Relaxed structures: AuBi on amorphous ZrO2

The learned potential PET-MAD made the oxide and the electrode by melting and quenching. DFT then relaxed the atoms toward forces of 0.1 eV/Å.

A periodic stack of oxide and electrode (Au23Bi23O84Zr42), relaxed in r2SCAN:
172
Lattice="10.5 0 0 0 10.5 0 0 0 27.7196" pbc="T T T"
Zr 7.02 8.712 0.149
Zr 8.298 2.079 0.423
Zr 4.445 0.262 0.455
Zr 4.077 3.635 0.622
O 0.637 5.556 0.717
O 7.484 0.224 0.886
O 7.719 4.054 0.99
O 6.274 6.911 1.144
O 2.203 2.906 1.216
Zr 10.201 7.172 1.163
O 2.625 0.03 1.368
O 10.09 3.008 1.377
O 5.284 9.185 1.393
O 8.482 8.516 1.698
O 5.034 1.869 1.787
O 2.738 7.788 1.778
O 0.226 0.353 1.917
O 4.454 5.07 1.988
Zr 4.598 7.452 2.343
O 9.1 5.963 2.543
Zr 8.777 10.28 2.541
O 8.127 1.915 2.607
Zr 1.192 2.173 2.76
Zr 8.651 3.968 2.862
Zr 1.968 9.231 2.985
O 0.21 8.034 3.101
Zr 6.132 1.573 3.593
O 3.92 8.985 3.722
O 6.561 3.686 3.813
O 7.054 10.293 3.751
O 2.916 3.19 3.882
O 10.463 3.404 3.878
O 1.793 0.639 4.017
Zr 4.449 4.664 3.977
O 3.059 6.141 4.149
O 5.611 6.55 4.087
Zr 9.392 6.926 4.311
O 9.603 10.425 4.455
O 4.562 1.072 4.832
O 8.627 4.911 4.806
O 8.033 8.014 5.274
O 1.792 8.802 5.329
O 7.21 1.721 5.576
O 0.245 6.257 5.604
Zr 3.978 9.696 5.615
Zr 7.901 10.289 5.736
Zr 3.113 2.42 5.756
O 4.804 3.674 5.765
Zr 2.303 6.593 5.843
Zr 0.699 0.125 5.854
Zr 7.185 3.851 5.942
Zr 0.043 4.045 5.852
Zr 6.118 7.286 5.868
O 0.952 2.189 6.054
O 5.993 9.407 6.223
O 2.076 4.565 6.257
O 4.087 7.617 6.304
O 2.749 0.472 6.602
O 6.612 5.611 6.735
O 9.535 10.292 6.944
O 8.94 3.575 6.953
Bi 3.21 6.156 9.156
Bi 3.811 2.848 9.329
Bi 3.77 9.933 9.415
Bi 9.497 2.782 9.694
Bi 7.305 9.877 9.721
Bi 0.346 10.447 9.786
Au 1.176 4.356 9.954
Bi 8.188 5.924 10.247
Au 5.882 7.631 10.254
Au 5.358 4.891 10.455
Au 5.433 1.116 11.088
Au 2.506 1.192 11.295
Au 3.078 8.005 11.292
Au 7.274 3.219 11.405
Au 9.27 8.934 11.571
Au 0.099 6.494 11.757
Au 2.851 5.276 11.929
Au 0.1 1.804 12.49
Au 5.238 6.659 12.838
Bi 7.9 0.755 12.915
Bi 4.655 9.496 13.215
Bi 9.408 4.339 13.303
Bi 1.289 9.639 13.255
Bi 2.637 2.972 13.561
Bi 7.786 7.94 13.748
Bi 6.186 4.203 13.887
Bi 1.964 6.327 14.334
Au 9.813 1.519 15.146
Au 4.78 2.147 15.259
Au 9.543 6.372 15.474
Au 4.662 6.625 15.544
Au 0.752 3.977 15.614
Au 3.561 9.197 15.838
Au 1.843 0.807 15.976
Au 0.844 8.542 16.337
Bi 8.755 9.583 16.413
Bi 7.226 1.849 16.988
Au 7.089 6.868 16.98
Au 8.544 4.404 17.257
Bi 5.079 4.44 17.511
Au 2.575 3.15 17.647
Bi 2.208 6.06 17.644
Bi 4.231 0.904 17.751
Bi 10.335 2.301 17.825
Bi 4.791 7.919 18.063
Bi 9.518 6.909 18.293
O 1.188 3.863 20.787
O 2.536 6.778 20.768
O 5.546 4.024 21.219
O 4.074 9.71 21.216
O 8.66 2.549 21.313
O 9.968 6.775 21.284
O 8.009 9.074 21.373
Zr 1.057 5.671 21.586
O 10.392 0.528 21.682
Zr 8.184 0.434 21.846
O 6.343 1.207 21.901
Zr 0.082 2.663 21.915
Zr 3.674 7.893 21.925
O 3.453 2.346 22.244
Zr 7.193 3.788 22.214
Zr 4.498 0.658 22.512
Zr 4.054 4.232 22.581
Zr 8.652 7.539 22.558
O 4.878 6.46 22.65
O 7.657 5.667 22.787
O 10.194 4.392 22.875
O 2.356 5.429 23.169
O 2.199 8.553 23.151
Zr 0.811 10.212 23.309
O 9.952 8.778 23.541
O 5.727 4.173 23.745
O 0.272 1.82 23.85
O 4.788 9.315 23.833
O 8.159 0.345 23.872
O 7.045 8.123 23.855
O 2.703 0.358 23.969
O 8.033 2.997 24.086
Zr 6.102 6.461 24.41
O 5.263 1.34 24.484
O 9.336 6.658 24.536
O 3.478 3.68 24.686
Zr 9.276 4.663 24.713
Zr 6.544 9.911 24.887
O 4.072 6.926 25.139
Zr 3.143 8.778 25.056
Zr 9.336 1.399 25.306
Zr 3.064 1.825 25.333
Zr 2.468 5.586 25.287
Zr 6.118 3.035 25.441
O 0.332 10.182 25.381
O 7.345 5.013 25.519
O 1.561 7.511 25.52
O 0.636 4.84 25.605
Zr 9.931 8.206 25.692
O 8.189 9.296 26.109
O 7.358 1.7 26.295
O 6.361 7.259 26.332
O 9.434 3.265 26.403
O 1.491 1.969 26.532
O 2.96 10.188 26.568
O 5.613 9.869 26.656
O 4.393 2.011 26.905
O 5.561 4.267 27.048
O 2.795 4.592 27.077
O 9.702 0.906 27.278
O 8.84 6.877 27.333
Zr 0.779 3.829 27.501
Zr 7.088 5.657 27.515
Zr 1.058 0.094 27.576
O 0.337 8.704 27.628

A periodic stack of oxide and electrode (Au23Bi23O84Zr42), relaxed in r2SCAN:
172
Lattice="10.5 0 0 0 10.5 0 0 0 27.3882" pbc="T T T"
Zr 8.074 9.548 0.011
Zr 1.61 5.69 0.108
Zr 7.667 2.734 0.24
Zr 3.771 8.526 0.174
O 0.507 0.85 0.319
Zr 1.897 2.338 0.541
O 5.85 1.821 0.722
O 4.91 6.815 0.779
O 8.343 0.882 0.853
O 6.27 4.395 0.908
O 6.522 9.168 1.217
O 2.4 7.197 1.344
O 7.874 6.796 1.366
O 2.091 4.207 1.497
O 0.067 6.22 1.501
Zr 4.617 3.556 1.707
O 9.308 9.184 1.749
O 3.384 1.454 1.814
Zr 5.28 0.295 2.091
Zr 8.919 5.158 2.102
Zr 9.9 0.779 2.157
O 8.673 3.007 2.183
O 4.034 9.094 2.236
Zr 0.629 7.974 2.486
O 0.966 2.105 2.583
Zr 7.565 8.305 2.848
O 0.995 9.979 2.83
O 3.877 5.022 3.005
Zr 4.033 7.079 2.974
O 5.435 2.432 3.128
O 6.066 6.968 3.187
O 6.874 10.301 3.351
Zr 2.382 0.833 3.541
O 10.255 4.436 3.63
Zr 1.804 4.261 3.726
O 9.526 7.502 3.746
O 7.671 4.903 3.867
O 2.025 7.508 3.893
O 9.316 1.02 4.175
O 4.243 0.3 4.305
O 2.918 2.715 4.311
Zr 8.648 3.118 4.368
O 7.337 8.338 4.909
O 4.39 7.045 5.033
Zr 4.936 2.746 5.147
Zr 6.365 6.162 5.09
O 7.019 2.055 5.293
Zr 7.271 10.468 5.331
O 2.122 5.158 5.409
O 1.733 0.473 5.525
O 5.469 4.519 5.754
Zr 9.205 7.709 5.802
O 9.895 2.812 5.938
Zr 2.413 7.104 5.898
Zr 10.402 0.92 6.07
O 9.078 9.831 6.209
Zr 3.943 10.369 6.301
O 7.973 6.286 6.356
O 0.511 7.434 6.43
O 5.87 10.016 6.584
O 4.231 1.805 6.741
O 3.072 8.725 6.936
Bi 9.065 3.987 8.507
Bi 5.577 4.171 8.866
Bi 2.534 5.389 9.054
Bi 6.164 7.284 9.082
Bi 9.89 0.813 9.252
Au 0.969 3.103 9.698
Bi 9.061 8.302 9.916
Au 7.609 2.271 10.186
Au 10.346 5.828 10.197
Bi 2.411 0.577 10.729
Au 3.505 3.222 10.763
Au 7.556 5.311 10.758
Au 4.411 8.739 10.773
Au 4.711 5.835 11.261
Bi 1.841 7.501 11.41
Bi 6.426 0.11 11.586
Bi 5.852 3.31 12.388
Au 8.53 8.985 12.582
Au 8.818 3.582 12.685
Au 9.139 6.314 12.792
Bi 1.388 3.703 12.907
Au 1.39 0.583 13.281
Bi 5.83 7.313 13.394
Au 3.38 9.073 13.434
Au 3.108 5.96 13.555
Bi 9.122 1.08 13.968
Bi 4.986 0.825 14.334
Au 3.671 3.393 14.662
Au 0.652 6.129 14.706
Bi 9.098 7.996 15.254
Au 1.263 2.281 15.457
Au 6.351 3.404 15.535
Bi 9.135 4.177 15.52
Au 3.954 7.395 15.827
Bi 1.755 9.452 15.877
Au 7.09 0.654 16.132
Bi 6.605 6.176 16.177
Au 2.407 5.139 16.654
Au 9.565 1.452 16.896
Au 3.164 0.928 17.351
Bi 5.013 9.351 17.629
Bi 4.411 3.473 17.671
Bi 8.334 9.481 18.075
Bi 1.246 2.793 18.222
Bi 2.381 7.594 18.287
Au 0.568 10.104 18.399
O 7.659 10.415 20.299
O 7.442 2.901 20.356
O 4.995 6.521 20.56
O 2.711 4.594 20.872
Zr 6.484 1.338 21.116
Zr 4.609 4.612 21.073
O 4.689 2.45 21.275
O 7.402 7.981 21.338
O 0.192 3.035 21.422
O 1.205 6.925 21.582
Zr 5.272 8.166 21.623
O 0.181 9.943 21.629
O 5.124 10.238 21.683
Zr 8.674 3.445 21.79
O 9.497 5.336 21.755
Zr 8.685 9.611 21.854
Zr 1.148 4.978 22.067
O 8.825 1.327 22.291
O 6.96 4.752 22.257
Zr 0.656 1.337 22.514
O 2.398 0.056 22.581
Zr 8.023 6.474 22.58
Zr 1.552 8.576 22.563
O 3.568 7.915 22.846
Zr 4.01 1.272 22.944
O 9.454 7.949 23.039
O 6.417 1.888 23.11
O 2.294 2.493 23.108
O 4.66 4.954 23.052
O 6.042 7.511 23.45
O 7.642 9.904 23.574
O 2.336 5.454 23.67
O 8.314 3.406 23.922
O 0.434 3.945 24
Zr 6.134 3.883 24.093
O 10.357 0.845 24.307
Zr 4.075 6.47 24.368
Zr 8.18 1.355 24.456
O 4.302 2.825 24.518
O 8.588 5.963 24.53
O 1.036 8.626 24.478
O 4.746 0.178 24.566
Zr 6.115 9.142 24.83
Zr 2.334 3.711 24.871
Zr 9.734 7.661 25.071
O 5.798 5.436 25.402
Zr 9.602 4.314 25.467
O 4.588 8.021 25.685
O 6.555 2.667 25.756
O 7.098 0.15 25.929
O 2.393 1.454 25.941
Zr 1.019 10.391 25.917
O 3.018 5.599 26.021
O 9.059 2.388 26.111
O 0.162 6.209 26.073
O 7.431 7.945 26.098
Zr 4.788 1.553 26.247
O 9.729 9.317 26.23
O 1.021 3.777 26.556
O 1.995 9.019 26.912
O 3.767 3.11 27.202
Zr 6.514 6.193 27.254
O 8.587 4.659 27.357
O 4.535 10.354 27.359

A periodic stack of oxide and electrode (Au23Bi23O84Zr42), relaxed in r2SCAN:
172
Lattice="10.5 0 0 0 10.5 0 0 0 27.5534" pbc="T T T"
O 4.435 2.279 0.08
Zr 8.823 8.705 0.336
Zr 6.919 5.446 0.442
Zr 3.556 7.089 0.488
O 2.51 0.212 0.644
Zr 9.804 3.799 0.631
O 4.759 8.762 0.572
O 8.439 2.071 0.728
O 1.065 2.456 0.9
Zr 6.34 2.106 1.109
O 1.825 7.968 1.09
O 0.752 4.986 1.181
O 7.336 7.463 1.175
O 10.403 10.175 1.155
O 5.097 6.05 1.303
O 5.257 0.524 1.729
O 9.815 7.574 1.709
O 7.859 9.873 1.819
O 3.17 3.745 1.934
O 6.236 4.006 1.89
O 8.464 5.06 1.895
Zr 5.946 9.156 2.271
Zr 1.825 9.637 2.256
Zr 9.212 0.892 2.545
Zr 0.969 6.454 2.477
O 3.113 6.578 2.689
O 9.765 2.949 2.772
Zr 4.482 4.895 2.92
Zr 1.552 2.812 3.039
O 7.307 1.805 3.064
Zr 8.306 6.99 3.089
O 3.663 9.322 3.235
O 0.789 0.682 3.307
Zr 7.77 3.77 3.493
O 6.292 7.683 3.608
O 3.138 1.816 3.758
O 1.669 4.65 3.883
O 10.096 6.232 3.913
O 1.255 8.293 3.85
O 5.582 3.692 4.171
O 6.098 10.234 4.194
O 9.072 0.598 4.543
O 7.621 5.544 4.474
O 8.627 8.25 4.637
Zr 4.057 0.375 4.747
Zr 3.286 7.496 4.667
O 4.231 5.691 4.866
Zr 7.174 1.173 5.288
O 0.718 2.625 5.319
Zr 0.541 0.576 5.411
O 7.991 3.135 5.45
Zr 10.431 7.614 5.538
Zr 6.687 8.514 5.6
O 4.588 8.592 5.732
O 2.41 10.48 5.721
Zr 1.181 4.582 5.839
O 1.806 6.707 5.838
O 5.174 1.714 5.889
Zr 4.695 3.804 6.006
O 0 9.381 6.373
Zr 7.851 5.17 6.471
O 9.929 5.639 6.529
O 7.269 10.174 6.554
O 2.817 4.011 6.717
O 7.261 7.011 6.783
O 6.098 4.433 7.147
Bi 4.312 7.645 8.615
Bi 7.683 2.56 9.399
Bi 2.995 10.211 9.372
Bi 0.236 2.313 9.558
Bi 10.062 9.016 9.565
Bi 6.736 9.342 9.607
Bi 9.537 5.736 9.829
Au 5.283 1.033 10.568
Au 6.977 5.026 10.565
Au 1.94 7.712 10.658
Bi 1.987 4.815 11.138
Au 4.478 6.316 11.059
Au 9.103 0.577 11.267
Au 4.717 3.612 11.313
Au 4.351 9.036 11.703
Au 6.767 7.501 12.04
Au 7.195 2.419 12.23
Au 0.798 2.117 12.365
Au 9.533 4.484 12.479
Bi 1.233 9.71 12.733
Bi 3.621 1.735 13.106
Bi 9.281 7.213 13.24
Bi 7.335 10.013 13.322
Bi 6.249 4.934 13.664
Bi 3.467 6.894 13.936
Bi 1.491 4.16 14.342
Au 4.417 9.681 14.361
Bi 9.147 2.255 14.463
Au 6.148 1.687 14.837
Au 9.692 9.908 14.925
Au 8.616 5.178 15.308
Au 1.857 8.735 15.341
Au 4.128 3.56 15.441
Au 3.866 1.011 16.448
Bi 9.882 7.454 16.537
Au 1.058 0.537 16.683
Bi 5.093 6.317 16.744
Au 7.943 0.65 16.908
Bi 7.06 3.497 16.932
Au 5.609 9.266 16.921
Au 0.264 4.627 17.081
Au 2.237 6.645 17.181
Bi 2.982 4.071 17.939
Bi 2.985 9.306 17.957
Bi 10.063 2.222 18.176
Bi 7.819 8.79 18.38
O 3.038 2.171 20.939
O 1.987 7.505 20.902
O 4.295 9.338 20.86
O 0.707 4.363 20.963
O 10.41 9.632 21.034
O 7.875 5.199 21.087
Zr 2.589 4.024 21.424
O 4.036 5.449 21.383
O 5.839 7.367 21.413
Zr 3.429 0.404 21.703
O 7.652 0.063 21.762
O 8.67 2.476 21.861
Zr 9.483 4.454 21.925
Zr 3.691 7.399 21.858
Zr 6.133 9.276 22.043
Zr 6.289 5.527 22.195
Zr 0.555 8.055 22.157
Zr 9.701 0.493 22.262
O 5.216 0.699 22.552
O 5.827 3.61 22.585
Zr 6.938 1.919 22.777
O 9.96 6.434 22.846
O 2.186 9.816 22.791
O 0.63 1.718 23.06
O 2.33 4.101 23.411
O 4.541 8.624 23.397
O 10.094 9.329 23.518
O 2.202 7.281 23.567
O 7.064 8.509 23.73
O 9.618 3.953 23.915
O 4.843 6.047 23.946
O 7.457 5.504 23.986
O 8.334 0.766 24.166
Zr 0.858 3.052 24.49
Zr 2.75 9.078 24.628
O 6.789 2.594 24.671
Zr 8.611 9.267 24.86
Zr 2.888 5.658 24.964
Zr 9.468 5.806 24.972
Zr 5.918 4.407 25.069
Zr 5.643 7.939 25.207
O 0.902 5.135 25.328
O 4.01 4.019 25.526
O 4.443 9.834 25.561
O 1.434 9.951 25.78
O 3.53 7.493 25.87
O 9.511 7.694 25.871
O 2.011 2.178 26
Zr 8.009 1.763 26.073
O 10.003 2.508 26.258
O 6.027 6.174 26.29
O 7.154 8.725 26.309
O 9.191 10.435 26.515
O 8.864 5.114 26.822
O 6.742 3.629 26.924
Zr 0.693 0.778 27.041
O 6.461 0.86 26.964
O 2.842 5.444 27.127
Zr 4.406 0.217 27.364
Zr 2.859 3.422 27.44
